Relaxed surfaces of Nb3O7F (Pmmn)

Miller indices refer to the conventional cell with roughly a = 6.4 Å, b = 10.6 Å, c = 3.9 Å. A slab's termination, or an adsorbate's site, needn't be the most stable one. Unless it was free, the lattice is the bulk crystal's, which may come from another functional.

A (100) slab (4 F, 12 Nb and 28 O atoms), relaxed in r2SCAN:
44
Lattice="3.9504 0 0 0 10.6591 0 0 0 26.8681" pbc="T T F"
O 3.924 3.633 7.437
O 3.924 7.026 7.437
F 3.929 0 8.281
Nb 3.74 5.33 8.406
O 1.931 1.94 8.495
O 1.955 5.33 8.491
O 1.931 8.719 8.495
Nb 0.145 2.178 8.671
Nb 0.145 8.481 8.671
O 0.024 3.807 9.867
O 0.024 6.852 9.867
O 3.921 1.541 10.589
O 3.921 9.118 10.589
O 2.019 0 11.83
Nb 3.742 3.232 11.824
O 1.965 3.294 11.838
O 1.965 7.366 11.838
Nb 3.742 7.427 11.824
Nb 0.248 0 11.851
F 3.871 5.33 11.859
O 3.935 1.55 13.06
O 3.935 9.109 13.06
O 0.016 3.78 13.808
O 0.016 6.88 13.808
F 0.079 0 15.009
O 1.985 2.036 15.03
Nb 0.208 2.098 15.044
O 1.931 5.33 15.038
Nb 3.702 5.33 15.017
Nb 0.208 8.561 15.044
O 1.985 8.623 15.03
O 0.029 3.788 16.279
O 0.029 6.871 16.279
O 3.926 1.523 17.001
O 3.926 9.137 17.001
Nb 3.806 3.152 18.197
Nb 3.806 7.507 18.197
O 1.995 0 18.377
O 2.019 3.389 18.373
O 2.019 7.27 18.373
Nb 0.211 0 18.462
F 0.021 5.33 18.587
O 0.027 1.697 19.431
O 0.027 8.963 19.431

A (110) slab (8 F, 24 Nb and 56 O atoms), relaxed in r2SCAN:
88
Lattice="7.9007 0 0 3.9504 12.4397 0 0 0 25.7706" pbc="T T F"
F 4.034 11.797 6.828
F 7.824 5.505 6.865
O 7.868 2.101 8.211
O 7.929 8.281 8.238
O 2.106 0.082 8.315
O 5.827 0.06 8.256
O 4.001 2.187 8.314
O 2.078 6.27 8.265
O 5.775 6.29 8.276
O 3.907 8.441 8.284
Nb 7.654 0.249 8.431
Nb 8.145 6.411 8.462
Nb 3.819 0.327 8.746
Nb 4.077 6.601 8.711
O 7.9 4.889 9.77
O 3.952 11.178 9.776
O 3.897 4.943 9.9
O 7.951 11.092 9.886
O 2.014 2.94 10.028
Nb 8.139 2.913 9.992
Nb 4.194 3.016 10.036
Nb 7.667 9.088 10.013
O 5.893 9.192 10.025
Nb 3.706 9.272 10.018
O 5.97 2.994 10.105
O 9.833 9.175 10.099
O 7.859 0.999 10.442
O 3.918 1.015 10.532
O 7.902 7.167 10.451
O 4.021 7.279 10.513
Nb 7.697 5.637 11.817
O 5.918 5.697 11.81
Nb 4.156 11.957 11.824
O 5.935 11.968 11.807
O 7.937 3.623 11.945
Nb 3.749 5.692 11.882
O 1.973 5.763 11.855
Nb 8.097 11.808 11.872
O 9.873 11.93 11.854
O 3.907 3.606 11.982
O 7.883 9.77 11.976
O 3.975 9.897 11.951
F 4.018 1.221 12.898
F 7.99 1.298 12.877
F 7.812 7.442 12.894
F 3.882 7.519 12.873
O 3.993 5.135 13.788
O 7.865 5.117 13.826
O 7.876 11.283 13.819
O 3.968 11.41 13.794
Nb 4.151 3.049 13.888
O 5.928 2.977 13.915
Nb 7.695 9.224 13.946
O 9.879 9.25 13.917
Nb 3.754 9.372 13.899
O 1.983 3.043 13.961
Nb 8.104 3.103 13.954
O 5.916 9.212 13.963
O 3.983 7.725 15.238
O 3.88 1.461 15.258
O 7.9 1.573 15.319
O 7.943 7.741 15.328
O 1.931 5.746 15.666
Nb 3.706 5.724 15.734
O 5.887 5.8 15.743
O 5.958 11.988 15.746
O 9.919 12.005 15.672
Nb 7.662 5.827 15.779
Nb 8.145 11.908 15.753
Nb 4.184 12.092 15.758
O 4.003 3.797 15.871
O 3.9 10.088 15.885
O 7.902 3.851 16
O 7.899 10.002 15.994
Nb 4.082 8.413 17.024
Nb 3.823 2.139 17.06
Nb 7.656 2.329 17.309
Nb 8.147 8.491 17.339
O 3.994 0.3 17.487
O 7.872 0.46 17.533
O 2.126 2.45 17.494
O 5.822 2.47 17.505
O 3.9 6.553 17.456
O 5.795 8.658 17.456
O 9.975 8.68 17.515
O 7.933 6.64 17.56
F 7.977 3.235 18.906
F 7.817 9.383 18.943

A (001) slab (6 F, 18 Nb and 42 O atoms), relaxed in r2SCAN:
66
Lattice="6.4133 0 0 0 10.6591 0 0 0 26.7296" pbc="T T F"
O 3.207 5.33 7.225
O 0 3.209 7.265
O 0 7.45 7.265
Nb 3.207 5.33 8.919
Nb 0 3.203 8.951
Nb 0 7.456 8.951
F 0 5.33 9.147
O 1.265 1.462 9.182
O 5.148 1.462 9.182
O 1.265 9.197 9.182
O 5.148 9.197 9.182
O 1.993 3.723 9.282
O 4.42 3.723 9.282
O 1.993 6.936 9.282
O 4.42 6.936 9.282
F 3.207 0 9.53
Nb 3.207 2.114 9.643
Nb 3.207 8.545 9.643
Nb 0 0 9.68
O 0 3.181 11.327
O 3.207 5.33 11.271
O 0 7.478 11.327
O 0 0 11.414
O 3.207 2.068 11.373
O 3.207 8.591 11.373
Nb 3.207 5.33 13.015
Nb 0 3.203 13.069
Nb 0 7.456 13.069
F 0 5.33 13.158
O 1.241 1.538 13.369
O 5.172 1.538 13.369
O 1.966 3.792 13.36
O 4.448 3.792 13.36
O 1.966 6.867 13.36
O 4.448 6.867 13.36
O 1.241 9.121 13.369
O 5.172 9.121 13.369
F 3.207 0 13.572
Nb 0 0 13.715
Nb 3.207 2.127 13.66
Nb 3.207 8.533 13.66
O 3.207 5.33 15.316
O 3.207 2.149 15.403
O 0 3.261 15.357
O 0 7.398 15.357
O 3.207 8.51 15.403
O 0 0 15.458
Nb 3.207 5.33 17.05
Nb 0 3.216 17.087
Nb 0 7.443 17.087
F 0 5.33 17.2
O 1.214 1.606 17.448
O 5.2 1.606 17.448
O 1.214 9.053 17.448
O 5.2 9.053 17.448
O 1.942 3.867 17.548
O 4.472 3.867 17.548
O 1.942 6.792 17.548
O 4.472 6.792 17.548
F 3.207 0 17.582
Nb 0 0 17.811
Nb 3.207 2.126 17.779
Nb 3.207 8.533 17.779
O 0 0 19.505
O 3.207 2.12 19.464
O 3.207 8.539 19.464

A (210) slab (8 F, 24 Nb and 56 O atoms), relaxed in r2SCAN with the first 38 atoms held:
88
Lattice="3.9504 0 0 0 22.2619 0 0 0 28.7822" pbc="T T F"
O 0.017 10.848 11.996
Nb 0.253 3.695 12.088
O 2.024 3.695 12.088
F 0.071 14.826 12.088
O 0.017 18.804 12.18
Nb 0.205 12.802 12.697
O 1.982 12.882 12.673
O 3.934 5.532 12.824
O 0.017 7.886 12.887
O 1.968 0.536 13.039
Nb 3.745 0.616 13.014
O 3.934 16.876 13.531
O 1.926 9.723 13.623
Nb 3.697 9.723 13.623
F 3.879 20.854 13.623
O 3.934 2.569 13.715
Nb 3.745 18.829 14.232
O 1.968 18.91 14.208
O 0.017 11.559 14.36
O 3.934 13.913 14.423
Nb 0.205 6.643 14.55
O 1.982 6.563 14.574
O 0.017 0.641 15.067
F 0.071 4.619 15.159
Nb 0.253 15.75 15.159
O 2.024 15.75 15.159
O 0.017 8.597 15.251
O 1.982 2.675 15.744
Nb 0.205 2.595 15.768
O 3.934 17.587 15.895
O 0.017 19.941 15.958
O 1.968 12.59 16.109
Nb 3.745 12.67 16.085
O 3.934 6.668 16.602
F 3.879 10.646 16.694
O 1.926 21.777 16.694
Nb 3.697 21.777 16.694
O 3.934 14.624 16.786
O 0.008 14.934 7.352
O 2.001 16.961 7.898
Nb 3.813 16.551 8.236
O 0.038 11.695 8.34
Nb 0.216 13.531 8.801
O 2.003 13.673 8.789
O 3.938 21.095 8.942
O 1.951 0.874 9.369
Nb 0.173 0.513 9.762
O 3.902 15.527 9.785
O 0.029 17.995 9.751
O 2.001 10.543 9.925
Nb 3.78 10.744 10.031
F 0.035 8.698 10.165
Nb 3.736 19.786 10.447
O 0.039 4.953 10.501
O 1.958 19.862 10.455
O 3.931 12.739 10.596
O 2.029 6.917 10.949
Nb 3.822 6.694 11.224
O 3.92 1.84 11.252
O 0.097 21.677 11.321
O 1.969 16.754 11.44
Nb 0.191 16.809 11.56
O 1.965 8.713 17.241
O 0.004 1.32 17.411
O 0.003 3.744 17.381
Nb 3.743 8.635 17.37
Nb 0.15 18.765 17.639
O 1.946 18.591 17.755
O 0.025 12.717 18.105
Nb 0.229 5.526 18.342
O 2.006 5.569 18.263
O 3.92 20.504 18.281
F 3.928 16.915 18.6
Nb 0.141 14.584 18.853
O 1.942 14.927 18.87
O 1.945 2.456 19.026
O 3.94 7.414 18.996
O 3.926 9.864 18.974
Nb 3.724 2.568 19.134
O 3.931 4.327 19.833
O 1.947 11.722 19.874
Nb 3.73 11.619 19.953
F 0.028 1.25 20.433
O 3.944 13.607 20.401
O 1.993 8.576 20.618
Nb 0.216 8.653 20.694
O 0.006 10.435 21.424
F 3.906 7.346 21.999
